Relaxed surfaces of Hf2Si (I4/mcm)

Miller indices refer to the conventional cell with roughly a = 6.6 Å, c = 5.2 Å. A slab's termination, or an adsorbate's site, needn't be the most stable one. Unless it was free, the lattice is the bulk crystal's, which may come from another functional.

A (112) slab with H added as an adsorbate (1 H, 32 Hf and 16 Si atoms), relaxed in r2SCAN with the first 24 atoms held:
49
Lattice="-10.6168 0 0 -5.3084 -9.272 0 0 0 23.1919" pbc="T T F"
Hf -13.92 -6.954 6.468
Hf -8.612 -6.954 6.468
Si -15.249 -9.243 6.824
Si -9.94 -9.243 6.824
Si -9.94 -4.665 6.824
Si -4.632 -4.665 6.824
Hf -12.587 -3.904 7.031
Hf -7.278 -3.904 7.031
Hf -7.278 -0.732 7.031
Hf -1.97 -0.732 7.031
Hf -11.333 -6.954 7.76
Hf -6.025 -6.954 7.76
Hf -9.901 -2.318 8.272
Hf -4.593 -2.318 8.272
Hf -13.867 -8.401 9.205
Hf -8.559 -8.401 9.205
Hf -8.559 -5.507 9.205
Hf -3.25 -5.507 9.205
Si -11.229 -9.269 9.259
Si -5.921 -9.269 9.259
Si -11.229 -4.639 9.259
Si -5.921 -4.639 9.259
Hf -7.327 -2.318 9.826
Hf -2.018 -2.318 9.826
Hf -5.809 -6.954 10.839
Hf -11.107 -6.954 10.868
Si -12.529 -9.264 11.439
Si -12.529 -4.644 11.439
Si -7.209 -4.635 11.432
Si -1.9 -0.001 11.432
Hf -9.885 -3.771 11.491
Hf -4.575 -3.762 11.496
Hf -9.883 -0.874 11.496
Hf -4.577 -0.865 11.491
Hf -8.535 -6.954 12.411
Hf -13.883 -6.954 12.529
Hf -7.114 -2.318 12.92
Hf -1.805 -2.318 12.92
Hf -11.149 -8.534 13.661
Hf -5.85 -8.517 13.657
Hf -11.149 -5.374 13.661
Hf -5.85 -5.391 13.657
Si -8.486 -4.607 13.878
Si -3.165 -4.552 13.878
Si -8.474 -0.084 13.878
Si -3.178 -0.029 13.878
H -4.666 -6.954 14.149
Hf -9.842 -2.339 14.222
Hf -4.534 -2.297 14.222

A (112) slab with N added as an adsorbate (32 Hf, 1 N and 16 Si atoms), relaxed in r2SCAN with the first 24 atoms held:
49
Lattice="-10.6168 0 0 -5.3084 -9.272 0 0 0 23.1919" pbc="T T F"
Hf -13.92 -6.954 6.468
Hf -8.612 -6.954 6.468
Si -15.249 -9.243 6.824
Si -9.94 -9.243 6.824
Si -9.94 -4.665 6.824
Si -4.632 -4.665 6.824
Hf -12.587 -3.904 7.031
Hf -7.278 -3.904 7.031
Hf -7.278 -0.732 7.031
Hf -1.97 -0.732 7.031
Hf -11.333 -6.954 7.76
Hf -6.025 -6.954 7.76
Hf -9.901 -2.318 8.272
Hf -4.593 -2.318 8.272
Hf -13.867 -8.401 9.205
Hf -8.559 -8.401 9.205
Hf -8.559 -5.507 9.205
Hf -3.25 -5.507 9.205
Si -11.229 -9.269 9.259
Si -5.921 -9.269 9.259
Si -11.229 -4.639 9.259
Si -5.921 -4.639 9.259
Hf -7.327 -2.318 9.826
Hf -2.018 -2.318 9.826
Hf -5.802 -6.954 10.845
Hf -11.124 -6.954 10.864
Si -12.534 -9.255 11.435
Si -12.534 -4.653 11.435
Si -7.19 -4.608 11.429
Hf -4.549 -3.685 11.45
Hf -9.858 -0.951 11.45
Si -1.882 -0.028 11.429
Hf -9.875 -3.811 11.492
Hf -4.566 -0.825 11.491
Hf -8.541 -6.954 12.42
Hf -13.912 -6.954 12.482
Hf -7.092 -2.287 12.92
Hf -1.783 -2.349 12.92
N -5.447 -6.953 13.062
Hf -11.157 -8.509 13.649
Hf -11.157 -5.399 13.649
Hf -5.826 -8.787 13.737
Hf -5.826 -5.121 13.738
Si -8.499 -9.265 13.88
Si -8.499 -4.643 13.88
Si -3.175 -4.547 13.858
Si -8.483 -0.089 13.858
Hf -9.816 -2.376 14.244
Hf -4.508 -2.26 14.244

A (112) slab with N added as an adsorbate (32 Hf, 1 N and 16 Si atoms), relaxed in r2SCAN with the first 24 atoms held:
49
Lattice="-10.6168 0 0 -5.3084 -9.272 0 0 0 23.1919" pbc="T T F"
Hf -13.92 -6.954 6.468
Hf -8.612 -6.954 6.468
Si -15.249 -9.243 6.824
Si -9.94 -9.243 6.824
Si -9.94 -4.665 6.824
Si -4.632 -4.665 6.824
Hf -12.587 -3.904 7.031
Hf -7.278 -3.904 7.031
Hf -7.278 -0.732 7.031
Hf -1.97 -0.732 7.031
Hf -11.333 -6.954 7.76
Hf -6.025 -6.954 7.76
Hf -9.901 -2.318 8.272
Hf -4.593 -2.318 8.272
Hf -13.867 -8.401 9.205
Hf -8.559 -8.401 9.205
Hf -8.559 -5.507 9.205
Hf -3.25 -5.507 9.205
Si -11.229 -9.269 9.259
Si -5.921 -9.269 9.259
Si -11.229 -4.639 9.259
Si -5.921 -4.639 9.259
Hf -7.327 -2.318 9.826
Hf -2.018 -2.318 9.826
Hf -11.133 -6.959 10.853
Hf -5.811 -6.953 10.872
Si -7.222 -9.252 11.434
Si -12.525 -4.635 11.424
Hf -4.527 -3.741 11.401
Si -7.217 -0.015 11.447
Si -7.208 -4.609 11.456
Hf -9.896 -3.762 11.466
Hf -9.89 -0.856 11.491
Hf -4.584 -0.882 11.53
Hf -13.858 -6.959 12.417
Hf -8.565 -6.94 12.409
Hf -1.756 -2.29 12.864
Hf -7.121 -2.328 13.052
Hf -11.188 -5.413 13.637
Hf -11.14 -8.525 13.65
Hf -5.846 -8.522 13.661
Hf -5.894 -5.23 13.736
Si -8.659 -4.643 13.828
Si -3.138 -4.603 13.759
Si -8.473 -9.249 13.874
Si -8.495 -0.026 13.886
Hf -9.867 -2.303 14.235
Hf -4.383 -2.35 14.367
N -6.053 -3.329 14.532

A (101) slab with H added as an adsorbate (1 H, 24 Hf and 12 Si atoms), relaxed in r2SCAN with the first 18 atoms held:
37
Lattice="-4.0487 5.1568 0 -6.5681 -5.1568 0 0 0 25.9079" pbc="T T F"
Hf -7.32 -0.338 6.391
Hf -2.011 -0.338 6.391
Si -9.961 0.474 6.554
Si -4.652 0.474 6.554
Hf -4.59 -2.276 7.086
Hf -3.331 2.881 7.086
Hf -7.308 -2.876 8.236
Hf -6.049 2.281 8.236
Si -5.899 -0.487 8.673
Si -4.639 4.67 8.673
Hf -8.547 0.289 9.013
Hf -3.238 0.289 9.013
Hf -4.541 -2.26 10.319
Hf -3.281 2.897 10.319
Si -7.186 -1.487 10.679
Si -5.926 3.67 10.679
Hf -7.079 -4.251 11.075
Hf -5.82 0.906 11.075
Hf -8.575 0.291 12.328
Hf -3.264 0.295 12.322
Si -8.474 -2.475 12.73
Si -3.165 -2.469 12.735
Hf -5.81 -1.709 13.09
Hf -4.556 3.457 13.097
Hf -7.111 -4.244 14.401
Hf -5.838 0.902 14.386
Si -4.447 -3.474 14.727
Si -3.185 1.674 14.727
Hf -8.358 -1.078 15.157
Hf -3.068 -1.091 15.194
Hf -5.784 -1.696 16.301
Hf -4.489 3.438 16.311
Si -5.746 -4.459 16.874
Si -4.457 0.706 16.879
H -2.364 -1.82 16.981
Hf -7.119 1.405 17.016
Hf -1.786 1.606 17.025

A (101) slab with N added as an adsorbate (24 Hf, 1 N and 12 Si atoms), relaxed in r2SCAN with the first 18 atoms held:
37
Lattice="-4.0487 5.1568 0 -6.5681 -5.1568 0 0 0 25.9079" pbc="T T F"
Hf -7.32 -0.338 6.391
Hf -2.011 -0.338 6.391
Si -9.961 0.474 6.554
Si -4.652 0.474 6.554
Hf -4.59 -2.276 7.086
Hf -3.331 2.881 7.086
Hf -7.308 -2.876 8.236
Hf -6.049 2.281 8.236
Si -5.899 -0.487 8.673
Si -4.639 4.67 8.673
Hf -8.547 0.289 9.013
Hf -3.238 0.289 9.013
Hf -4.541 -2.26 10.319
Hf -3.281 2.897 10.319
Si -7.186 -1.487 10.679
Si -5.926 3.67 10.679
Hf -7.079 -4.251 11.075
Hf -5.82 0.906 11.075
Hf -3.274 0.297 12.316
Hf -8.578 0.278 12.362
Si -8.467 -2.496 12.73
Si -3.169 -2.469 12.718
Hf -5.832 -1.708 13.116
Hf -4.54 3.455 13.101
Hf -7.073 -4.238 14.398
Hf -5.85 0.931 14.389
Si -4.433 -3.469 14.751
Si -3.149 1.644 14.754
Hf -8.324 -1.072 15.077
Hf -3.127 -1.063 15.103
Hf -5.85 -1.752 16.314
Hf -4.387 3.405 16.393
Si -9.735 0.671 16.895
Si -4.648 0.705 16.886
Hf -1.926 0.808 17.119
Hf -7.07 1.912 17.106
N -2.194 -1.327 17.167

A (101) slab (24 Hf and 12 Si atoms), relaxed in r2SCAN with the first 18 atoms held:
36
Lattice="-4.0487 5.1568 0 -6.5681 -5.1568 0 0 0 25.9079" pbc="T T F"
Hf -7.32 -0.338 6.391
Hf -2.011 -0.338 6.391
Si -9.961 0.474 6.554
Si -4.652 0.474 6.554
Hf -4.59 -2.276 7.086
Hf -3.331 2.881 7.086
Hf -7.308 -2.876 8.236
Hf -6.049 2.281 8.236
Si -5.899 -0.487 8.673
Si -4.639 4.67 8.673
Hf -8.547 0.289 9.013
Hf -3.238 0.289 9.013
Hf -4.541 -2.26 10.319
Hf -3.281 2.897 10.319
Si -7.186 -1.487 10.679
Si -5.926 3.67 10.679
Hf -7.079 -4.251 11.075
Hf -5.82 0.906 11.075
Hf -8.576 0.294 12.334
Hf -3.267 0.293 12.334
Si -8.472 -2.47 12.73
Si -3.163 -2.471 12.73
Hf -5.808 -1.698 13.088
Hf -4.549 3.459 13.088
Hf -7.113 -4.245 14.394
Hf -5.853 0.912 14.394
Si -4.451 -3.471 14.735
Si -3.192 1.686 14.735
Hf -8.351 -1.084 15.174
Hf -3.043 -1.084 15.174
Hf -5.757 -1.679 16.32
Hf -4.498 3.478 16.321
Si -5.699 -4.431 16.853
Si -4.439 0.725 16.853
Hf -7.081 1.535 17.019
Hf -1.773 1.536 17.019

A (211) slab with S added as an adsorbate (32 Hf, 1 S and 16 Si atoms), relaxed in r2SCAN with the first 24 atoms held:
49
Lattice="-3.7791 8.2094 0 -10.6168 0 0 0 0 23.9273" pbc="T T F"
Si -13.642 7.23 6.249
Si -8.333 7.23 6.249
Hf -11.147 3.55 6.644
Hf -5.839 3.55 6.644
Hf -8.568 1.469 6.86
Hf -3.259 1.469 6.86
Hf -11.075 6.783 6.967
Hf -5.767 6.783 6.967
Hf -8.535 4.702 7.327
Hf -3.227 4.702 7.327
Si -5.896 0.881 7.432
Si -0.588 0.881 7.432
Si -7.205 2.797 8.845
Si -1.896 2.797 8.845
Hf -13.628 7.254 9.05
Hf -8.32 7.254 9.05
Hf -11.094 5.138 9.363
Hf -5.785 5.138 9.363
Hf -9.863 2.311 9.485
Hf -4.555 2.311 9.485
Hf -7.303 0.207 9.783
Hf -1.995 0.207 9.783
Si -8.448 4.647 10.095
Si -3.14 4.647 10.095
Si -9.729 6.527 11.316
Si -4.42 6.541 11.346
Hf -7.089 2.769 11.628
Hf -1.788 2.753 11.636
Hf -9.842 0.663 11.949
Hf -4.53 0.666 11.946
Hf -12.388 6.045 12.079
Hf -7.085 6.057 12.063
Hf -9.868 3.899 12.349
Hf -4.546 3.949 12.371
Si -7.183 0.181 12.584
Si -1.891 0.173 12.605
Si -8.5 2.102 14.003
Si -3.189 2.112 14.002
Hf -9.658 6.376 14.051
Hf -4.31 6.512 14.132
Hf -5.827 1.642 14.524
Hf -12.387 4.409 14.461
Hf -7.112 4.441 14.468
Hf -11.138 1.454 14.589
Hf -7.128 7.692 14.808
Hf -12.238 7.696 14.855
Si -9.833 3.886 15.152
Si -4.529 4.013 15.162
S -9.695 7.916 16.066

A (112) slab with S added as an adsorbate (32 Hf, 1 S and 16 Si atoms), relaxed in r2SCAN with the first 24 atoms held:
49
Lattice="-10.6168 0 0 -5.3084 -9.272 0 0 0 23.1919" pbc="T T F"
Hf -13.92 -6.954 6.468
Hf -8.612 -6.954 6.468
Si -15.249 -9.243 6.824
Si -9.94 -9.243 6.824
Si -9.94 -4.665 6.824
Si -4.632 -4.665 6.824
Hf -12.587 -3.904 7.031
Hf -7.278 -3.904 7.031
Hf -7.278 -0.732 7.031
Hf -1.97 -0.732 7.031
Hf -11.333 -6.954 7.76
Hf -6.025 -6.954 7.76
Hf -9.901 -2.318 8.272
Hf -4.593 -2.318 8.272
Hf -13.867 -8.401 9.205
Hf -8.559 -8.401 9.205
Hf -8.559 -5.507 9.205
Hf -3.25 -5.507 9.205
Si -11.229 -9.269 9.259
Si -5.921 -9.269 9.259
Si -11.229 -4.639 9.259
Si -5.921 -4.639 9.259
Hf -7.327 -2.318 9.826
Hf -2.018 -2.318 9.826
Hf -5.831 -6.961 10.853
Hf -11.124 -6.945 10.882
Si -12.521 -9.269 11.437
Si -7.226 -4.629 11.433
Hf -4.586 -3.761 11.449
Si -12.534 -4.623 11.465
Hf -9.894 -3.76 11.479
Hf -9.888 -0.865 11.499
Hf -4.575 -0.855 11.484
Si -1.915 -0.017 11.455
Hf -13.872 -6.975 12.37
Hf -8.551 -6.947 12.399
Hf -7.011 -2.301 12.891
Hf -1.766 -2.338 13.006
Hf -5.841 -5.388 13.638
Hf -11.143 -8.526 13.666
Hf -5.828 -8.501 13.65
Hf -11.172 -5.277 13.743
Si -3.257 -4.661 13.726
Si -8.449 -4.599 13.771
Si -3.164 -0.013 13.843
Si -8.468 -0.008 13.856
Hf -4.466 -2.318 14.234
Hf -9.681 -2.356 14.326
S -11.631 -3.213 15.41

A (112) slab with S added as an adsorbate (32 Hf, 1 S and 16 Si atoms), relaxed in r2SCAN with the first 24 atoms held:
49
Lattice="-10.6168 0 0 -5.3084 -9.272 0 0 0 23.1919" pbc="T T F"
Hf -13.92 -6.954 6.468
Hf -8.612 -6.954 6.468
Si -15.249 -9.243 6.824
Si -9.94 -9.243 6.824
Si -9.94 -4.665 6.824
Si -4.632 -4.665 6.824
Hf -12.587 -3.904 7.031
Hf -7.278 -3.904 7.031
Hf -7.278 -0.732 7.031
Hf -1.97 -0.732 7.031
Hf -11.333 -6.954 7.76
Hf -6.025 -6.954 7.76
Hf -9.901 -2.318 8.272
Hf -4.593 -2.318 8.272
Hf -13.867 -8.401 9.205
Hf -8.559 -8.401 9.205
Hf -8.559 -5.507 9.205
Hf -3.25 -5.507 9.205
Si -11.229 -9.269 9.259
Si -5.921 -9.269 9.259
Si -11.229 -4.639 9.259
Si -5.921 -4.639 9.259
Hf -7.327 -2.318 9.826
Hf -2.018 -2.318 9.826
Hf -11.13 -6.954 10.863
Hf -5.817 -6.954 10.879
Si -12.535 -4.625 11.435
Si -7.226 -0.011 11.436
Si -7.213 -4.635 11.458
Hf -9.891 -3.762 11.474
Hf -4.583 -3.762 11.486
Hf -9.891 -0.874 11.486
Hf -4.583 -0.874 11.474
Si -1.904 -0.001 11.458
Hf -13.844 -6.954 12.333
Hf -8.571 -6.954 12.35
Hf -7.1 -2.317 12.915
Hf -1.791 -2.319 12.915
Hf -11.145 -8.54 13.651
Hf -11.145 -5.368 13.651
Hf -5.862 -8.51 13.779
Hf -5.861 -5.398 13.779
Si -8.51 -4.588 13.814
Si -3.15 -4.583 13.791
Si -8.459 -0.053 13.791
Si -3.202 -0.048 13.814
Hf -9.819 -2.323 14.231
Hf -4.511 -2.313 14.231
S -5.811 -6.954 15.627

A (101) slab with S added as an adsorbate (24 Hf, 1 S and 12 Si atoms), relaxed in r2SCAN with the first 18 atoms held:
37
Lattice="-4.0487 5.1568 0 -6.5681 -5.1568 0 0 0 25.9079" pbc="T T F"
Hf -7.32 -0.338 6.391
Hf -2.011 -0.338 6.391
Si -9.961 0.474 6.554
Si -4.652 0.474 6.554
Hf -4.59 -2.276 7.086
Hf -3.331 2.881 7.086
Hf -7.308 -2.876 8.236
Hf -6.049 2.281 8.236
Si -5.899 -0.487 8.673
Si -4.639 4.67 8.673
Hf -8.547 0.289 9.013
Hf -3.238 0.289 9.013
Hf -4.541 -2.26 10.319
Hf -3.281 2.897 10.319
Si -7.186 -1.487 10.679
Si -5.926 3.67 10.679
Hf -7.079 -4.251 11.075
Hf -5.82 0.906 11.075
Hf -8.581 0.289 12.32
Hf -3.268 0.277 12.355
Si -8.48 -2.468 12.725
Si -7.213 2.67 12.729
Hf -5.812 -1.702 13.092
Hf -4.565 3.446 13.104
Hf -7.114 -4.235 14.381
Hf -5.845 0.904 14.392
Si -8.494 1.654 14.731
Si -3.189 1.676 14.753
Hf -8.375 -1.075 15.148
Hf -3.014 -1.108 15.137
Hf -4.54 3.427 16.334
Hf -5.665 -1.748 16.404
Si -5.788 -4.452 16.788
Si -4.421 0.692 16.829
Hf -7.141 1.258 17.055
Hf -1.795 1.526 17.086
S -7.656 -1.307 17.784

A (101) slab with Si2 beyond the crystal's formula (12 Hf and 8 Si atoms), relaxed in r2SCAN:
20
Lattice="5.3084 0 0 1.2597 5.1568 0 0 0 29.2119" pbc="T T F"
Si 4.523 2.275 8.585
Hf 4.623 4.908 9.166
Si 0.72 0.475 9.391
Hf 1.997 2.873 9.785
Hf 4.57 2.248 11.285
Si 5.971 4.656 11.517
Hf 2.047 0.287 11.908
Hf 2.026 2.9 13.19
Si 4.684 3.689 13.607
Hf 4.815 0.915 13.955
Hf 2.022 0.286 15.257
Si 3.413 2.668 15.605
Hf 6.072 3.458 16.022
Hf 4.79 0.913 17.304
Si 2.126 1.701 17.695
Hf 3.527 4.11 17.927
Hf 6.1 3.484 19.427
Si 0.809 0.726 19.821
Hf 3.474 1.449 20.046
Si 3.575 4.083 20.627

A (101) slab (14 Hf and 7 Si atoms), relaxed in r2SCAN:
21
Lattice="5.3084 0 0 1.2597 5.1568 0 0 0 27.9382" pbc="T T F"
Hf 1.72 4.262 7.641
Si 1.886 1.501 7.809
Hf 4.541 2.225 8.34
Hf 4.571 4.881 9.487
Si 0.659 0.525 9.921
Hf 2.042 2.925 10.259
Hf 4.564 2.26 11.568
Si 5.945 4.666 11.935
Hf 2.03 0.273 12.324
Hf 2.03 2.89 13.594
Si 4.684 3.667 13.969
Hf 4.809 0.903 14.344
Hf 2.042 0.283 15.614
Si 3.414 2.679 16.003
Hf 6.079 3.449 16.37
Hf 4.772 0.9 17.679
Si 2.123 1.674 18.017
Hf 3.531 4.065 18.451
Hf 6.118 3.463 19.598
Si 0.884 0.714 20.13
Hf 3.549 1.53 20.297

A (101) slab with Hf2 beyond the crystal's formula (22 Hf and 10 Si atoms), relaxed in r2SCAN:
32
Lattice="5.3084 0 0 -2.5194 10.3136 0 0 0 25.9079" pbc="T T F"
Hf 3.329 4.399 7.688
Si 0.667 3.63 7.829
Hf 1.997 1.382 8.421
Hf 0.758 6.308 8.39
Hf 3.348 6.978 9.546
Hf 4.572 1.93 9.578
Si -1.868 9.777 9.762
Si -0.608 4.63 9.997
Hf 0.782 9.071 10.234
Hf 2.046 3.888 10.314
Hf 2.05 1.234 11.535
Hf 0.779 6.442 11.535
Si 4.692 0.495 11.931
Si 3.444 5.635 11.964
Hf -1.771 8.414 12.263
Hf -0.505 3.245 12.39
Hf 0.775 9.046 13.518
Hf 2.041 3.877 13.645
Si 2.134 6.657 13.944
Si 3.405 1.483 13.977
Hf 0.739 0.744 14.373
Hf -0.509 5.85 14.373
Hf -1.777 8.404 15.594
Hf -0.512 3.22 15.674
Si 0.877 7.662 15.911
Si 2.137 2.515 16.146
Hf 3.525 0.048 16.33
Hf 2.23 5.314 16.362
Hf 0.792 0.596 17.487
Hf -0.488 5.984 17.518
Si -0.397 8.661 18.079
Hf 2.249 7.893 18.22

A (101) slab with Hf2 beyond the crystal's formula (22 Hf and 10 Si atoms), relaxed in r2SCAN:
32
Lattice="6.5563 0 0 0 8.3506 0 0 0 26.4251" pbc="T T F"
Hf 4.322 0.869 7.792
Hf 5.448 3.319 8.875
Hf 2.27 7.515 8.881
Si 0.045 0.781 9.087
Si 3.266 4.941 9.119
Hf 2.281 2.378 9.524
Hf 5.463 6.626 9.556
Hf 4.311 0.758 10.794
Hf 1.006 4.959 10.78
Si 0.016 2.372 11.174
Si 3.28 6.53 11.199
Hf 1.043 8.152 11.537
Hf 4.325 4.006 11.583
Hf 2.242 2.398 12.844
Hf 5.534 6.547 12.801
Si 0.016 4.004 13.213
Si 3.289 8.179 13.213
Hf 5.534 1.461 13.624
Hf 2.242 5.61 13.581
Hf 4.325 4.002 14.842
Hf 1.043 8.207 14.888
Si 3.28 1.478 15.226
Si 0.016 5.635 15.251
Hf 1.006 3.049 15.645
Hf 4.311 7.25 15.631
Hf 5.463 1.382 16.869
Hf 2.281 5.63 16.901
Si 3.266 3.067 17.306
Si 0.045 7.226 17.338
Hf 2.27 0.493 17.544
Hf 5.448 4.689 17.55
Hf 4.322 7.139 18.633

A (101) slab with Hf6 beyond the crystal's formula (16 Hf and 5 Si atoms), relaxed in r2SCAN:
21
Lattice="5.3084 0 0 1.2597 5.1568 0 0 0 27.9382" pbc="T T F"
Hf 1.952 1.255 7.382
Hf 1.481 4.194 7.546
Hf 4.508 2.335 8.274
Hf 4.588 4.932 9.614
Si 0.684 0.551 9.807
Hf 2.027 2.901 10.196
Hf 4.555 2.263 11.563
Si 5.951 4.654 11.955
Hf 2.02 0.279 12.321
Hf 2.025 2.885 13.591
Si 4.679 3.673 13.969
Hf 4.815 0.907 14.347
Hf 2.039 0.294 15.617
Si 3.424 2.67 15.983
Hf 6.078 3.459 16.376
Hf 4.798 0.909 17.742
Si 2.091 1.656 18.131
Hf 3.478 4.059 18.324
Hf 6.019 3.522 19.664
Hf 3.672 1.746 20.392
Hf 1.106 0.591 20.556

A (101) slab with Hf6 beyond the crystal's formula (26 Hf and 10 Si atoms), relaxed in r2SCAN:
36
Lattice="5.3084 0 0 -2.5194 10.3136 0 0 0 25.9079" pbc="T T F"
Hf -1.751 10.033 7.376
Hf 4.184 1.851 7.612
Hf 3.419 7.027 7.583
Si -0.669 4.576 7.811
Hf 0.814 9.024 8.235
Hf 1.975 3.907 8.321
Hf 0.789 6.397 9.508
Hf 2.063 1.268 9.6
Si 4.747 0.43 9.832
Si 3.443 5.616 9.901
Hf -1.719 8.392 10.202
Hf -0.513 3.211 10.282
Hf 2.027 3.883 11.553
Hf 0.8 9.031 11.57
Si 2.179 6.636 11.918
Si 3.411 1.483 11.976
Hf 0.748 0.702 12.324
Hf -0.489 5.865 12.314
Hf -0.479 3.254 13.584
Hf -1.761 8.405 13.594
Si 2.167 2.473 13.932
Si 0.88 7.634 13.99
Hf 2.259 5.239 14.338
Hf 3.551 0.073 14.355
Hf 0.783 0.745 15.626
Hf -0.531 5.878 15.706
Si -0.384 8.654 16.007
Si 0.831 3.526 16.076
Hf 3.515 2.688 16.308
Hf 2.269 7.873 16.4
Hf 3.603 0.049 17.587
Hf 2.245 5.246 17.673
Si -1.581 9.694 18.097
Hf 1.394 2.106 18.296
Hf -0.36 7.243 18.325
Hf -0.499 4.237 18.532
